Relaxed surfaces of VW2B4 (Immm)

Miller indices refer to the conventional cell with roughly a = 3.0 Å, b = 3.1 Å, c = 13.7 Å. A slab's termination, or an adsorbate's site, needn't be the most stable one. Unless it was free, the lattice is the bulk crystal's, which may come from another functional.

A (112) slab (24 B, 6 V and 12 W atoms), relaxed in r2SCAN:
42
Lattice="4.36 0 0 -0.0478 7.184 0 0 0 26.1132" pbc="T T F"
B 3.197 5.633 7.398
B 4.276 1.466 7.667
W 1.041 5.066 7.756
B 4.263 6.979 7.811
V 2.162 0.65 8.02
B 1.069 2.692 7.989
W 3.239 3.364 8.153
B 0.952 6.492 9.43
B 2.07 2.146 9.667
W 3.16 5.785 9.707
V 4.265 1.329 10.013
B 2.075 0.521 10.207
W 0.989 4.066 10.158
B 3.173 3.359 10.395
B 3.103 7.135 11.538
W 0.928 6.423 11.74
B 4.217 2.803 11.753
V 2.045 1.997 12.02
B 4.217 1.172 12.286
W 3.113 4.732 12.277
B 0.928 4.03 12.502
B 0.917 0.599 13.611
B 1.989 3.457 13.827
W 3.044 7.081 13.836
V 4.161 2.632 14.093
B 1.989 1.826 14.36
W 0.87 5.391 14.373
B 3.055 4.678 14.575
B 3.033 1.27 15.718
B 4.131 4.108 15.906
W 0.857 0.563 15.955
V 1.94 3.3 16.1
B 4.136 2.483 16.445
W 2.998 6.028 16.406
B 0.845 5.322 16.683
W 2.967 1.265 17.96
B 0.777 1.938 18.123
V 4.043 3.979 18.093
B 1.895 4.834 18.302
B 1.93 3.163 18.446
W 0.757 6.747 18.357
B 2.96 6.181 18.715

A (015) slab (40 B, 10 V and 20 W atoms), relaxed in r2SCAN:
70
Lattice="6.0983 0 0 1.5254 10.3716 0 0 0 23.7373" pbc="T T F"
B 3.049 4.978 7.35
B 6.098 4.978 7.35
B 1.524 1.04 7.547
B 4.573 1.04 7.547
B 1.524 5.613 7.458
B 4.573 5.613 7.458
W 3.048 7.269 7.738
W 6.098 7.269 7.738
B 3.048 1.701 7.898
B 6.098 1.701 7.898
V 1.524 3.366 7.923
V 4.573 3.366 7.923
W 1.525 9.764 7.965
W 4.574 9.764 7.965
B 3.049 2.743 9.427
B 6.098 2.743 9.427
B 3.049 9.036 9.468
B 6.098 9.036 9.468
W 3.049 5.049 9.65
W 6.098 5.049 9.65
V 1.524 1.023 9.868
V 4.573 1.023 9.868
W 1.524 7.373 9.964
W 4.573 7.373 9.964
B 1.524 3.385 10.156
B 4.573 3.385 10.156
B 1.525 9.68 10.17
B 4.574 9.68 10.17
B 3.048 0.401 11.484
B 6.098 0.401 11.484
B 3.049 6.674 11.551
B 6.098 6.674 11.551
W 3.049 2.684 11.753
W 6.098 2.684 11.753
V 3.049 9.036 11.869
V 6.098 9.036 11.869
W 1.524 5.017 11.985
W 4.573 5.017 11.985
B 1.524 1.026 12.187
B 4.573 1.026 12.187
B 1.524 7.299 12.254
B 4.574 7.299 12.254
B 3.049 4.315 13.582
B 6.098 4.315 13.582
B 1.525 8.392 13.568
B 4.574 8.392 13.568
W 3.049 0.327 13.773
W 6.098 0.327 13.773
V 3.049 6.677 13.87
V 6.098 6.677 13.87
W 1.524 2.651 14.087
W 4.573 2.651 14.087
B 1.524 4.957 14.311
B 4.573 4.957 14.311
B 3.049 9.036 14.269
B 6.098 9.036 14.269
V 3.049 4.334 15.815
V 6.098 4.334 15.815
B 1.524 5.999 15.84
B 4.574 5.999 15.84
W 1.524 8.307 15.773
W 4.574 8.307 15.773
W 1.524 0.431 16
W 4.574 0.431 16
B 3.049 6.66 16.19
B 6.098 6.66 16.19
B 3.049 2.087 16.279
B 6.098 2.087 16.279
B 1.524 2.722 16.387
B 4.573 2.722 16.387

A (110) slab (48 B, 12 V and 24 W atoms), relaxed in r2SCAN:
84
Lattice="4.3604 0 0 0 13.6907 0 0 0 27.8167" pbc="T T F"
B 2.123 6.029 7.448
B 2.123 7.662 7.448
V 4.314 6.845 7.625
B 3.233 4.89 8.038
B 3.233 8.8 8.038
B 1.002 1.969 8.426
B 1.002 11.722 8.426
W 1.037 4.36 8.478
W 1.037 9.33 8.478
W 3.215 2.628 8.595
W 3.215 11.063 8.595
B 2.059 0.858 9.32
B 2.059 12.832 9.32
V 4.297 0 9.611
B 4.258 5.992 9.597
B 4.258 7.699 9.597
V 2.102 6.845 9.683
B 3.126 1.753 10.612
W 3.164 4.296 10.601
B 0.995 5.031 10.619
B 0.995 8.66 10.619
W 3.164 9.395 10.601
B 3.126 11.938 10.612
W 0.981 2.529 10.677
W 0.981 11.162 10.677
V 2.026 0 11.723
B 4.213 0.852 11.705
B 4.213 12.838 11.705
B 2.037 5.984 11.752
V 4.221 6.845 11.755
B 2.037 7.706 11.752
B 0.92 1.791 12.813
W 3.107 2.536 12.8
W 0.932 4.309 12.826
B 3.11 5.041 12.824
B 3.11 8.65 12.824
W 0.932 9.382 12.826
W 3.107 11.154 12.8
B 0.92 11.9 12.813
V 4.183 0 13.877
B 1.989 0.856 13.886
B 4.169 5.989 13.931
V 1.976 6.845 13.94
B 4.169 7.702 13.931
B 1.989 12.834 13.886
B 3.048 1.804 14.992
W 0.866 2.537 14.991
W 3.051 4.309 15.017
B 0.878 5.054 15.004
B 0.878 8.636 15.004
W 3.051 9.382 15.017
W 0.866 11.154 14.991
B 3.048 11.886 14.992
V 1.938 0 16.061
B 4.122 0.861 16.064
B 1.946 5.993 16.111
V 4.133 6.845 16.093
B 1.946 7.698 16.111
B 4.122 12.83 16.064
W 0.818 4.317 17.14
W 0.818 9.374 17.14
B 0.803 1.815 17.197
W 2.995 2.55 17.216
B 3.033 5.093 17.204
B 3.033 8.598 17.204
W 2.995 11.141 17.216
B 0.803 11.876 17.197
V 4.056 0 18.133
B 1.9 0.854 18.22
V 1.861 6.845 18.205
B 1.9 12.837 18.22
B 4.1 5.987 18.497
B 4.1 7.704 18.497
W 2.943 4.218 19.222
W 2.943 9.473 19.222
W 0.761 2.485 19.338
W 0.761 11.206 19.338
B 0.796 4.877 19.391
B 0.796 8.814 19.391
B 2.925 1.955 19.779
B 2.925 11.736 19.779
V 1.845 0 20.192
B 4.036 0.816 20.368
B 4.036 12.874 20.368

A (017) slab (56 B, 14 V and 28 W atoms), relaxed in r2SCAN:
98
Lattice="6.0983 0 0 -1.5234 12.8785 0 0 0 26.0618" pbc="T T F"
B 1.525 2.766 7.474
B 4.574 2.766 7.474
W 0 1.155 7.74
W 3.049 1.155 7.74
B 0 3.351 7.925
B 3.049 3.351 7.925
B 0 6.632 7.933
B 3.049 6.632 7.933
V 1.525 4.983 8.248
V 4.574 4.983 8.248
B 1.525 7.245 8.153
B 4.574 7.245 8.153
W 0 8.829 8.671
W 3.05 8.829 8.671
B 1.524 0.002 8.94
B 4.573 0.002 8.94
W 1.524 11.204 9.231
W 4.574 11.204 9.231
B 0 4.118 9.621
B 3.049 4.118 9.621
B -0.001 0.571 9.806
B 3.049 0.571 9.806
V 1.524 2.321 9.818
V 4.573 2.321 9.818
W 0.001 6.343 10.214
W 3.05 6.343 10.214
B 1.525 4.629 10.437
B 4.574 4.629 10.437
B 0 10.285 10.637
B 3.049 10.285 10.637
W 1.524 8.566 10.912
W 4.573 8.566 10.912
B -0.001 1.453 11.282
B 3.049 1.453 11.282
B 1.525 10.806 11.427
B 4.574 10.806 11.427
V 0 12.566 11.364
V 3.049 12.566 11.364
W 0 3.677 11.878
W 3.049 3.677 11.878
B 1.524 1.944 12.08
B 4.573 1.944 12.08
B 0 7.642 12.366
B 3.049 7.642 12.366
W 1.524 5.936 12.522
W 4.573 5.936 12.522
B 1.525 11.689 12.897
B 4.574 11.689 12.897
V 0 9.917 13.031
V 3.049 9.917 13.031
B 1.525 8.145 13.165
B 4.574 8.145 13.165
W 0 1.02 13.54
W 3.049 1.02 13.54
B 0.001 12.192 13.696
B 3.05 12.192 13.696
B 0 5.011 13.982
B 3.049 5.011 13.982
W 1.524 3.278 14.184
W 4.573 3.278 14.184
B 1.525 9.028 14.635
B 4.574 9.028 14.635
V 0 7.268 14.698
V 3.05 7.268 14.698
B 1.525 5.503 14.78
B 4.574 5.503 14.78
W 1.526 11.268 15.15
W 4.575 11.268 15.15
B 0.001 9.55 15.425
B 3.05 9.55 15.425
B -0.001 2.327 15.624
B 3.048 2.327 15.624
W 1.523 0.613 15.848
W 4.572 0.613 15.848
V 0 4.634 16.243
V 3.049 4.634 16.243
B 1.525 6.385 16.256
B 4.574 6.385 16.256
B 1.524 2.838 16.441
B 4.573 2.838 16.441
W 1.525 8.63 16.831
W 4.575 8.63 16.831
B 0 6.954 17.122
B 3.049 6.954 17.122
W 0 11.005 17.39
W 3.049 11.005 17.39
V -0.001 1.973 17.814
V 3.049 1.973 17.814
B 1.525 12.589 17.909
B 4.574 12.589 17.909
B 1.524 0.324 18.129
B 4.573 0.324 18.129
B 1.524 3.605 18.136
B 4.573 3.605 18.136
W 1.524 5.801 18.322
W 4.573 5.801 18.322
B 0 4.189 18.588
B 3.049 4.189 18.588
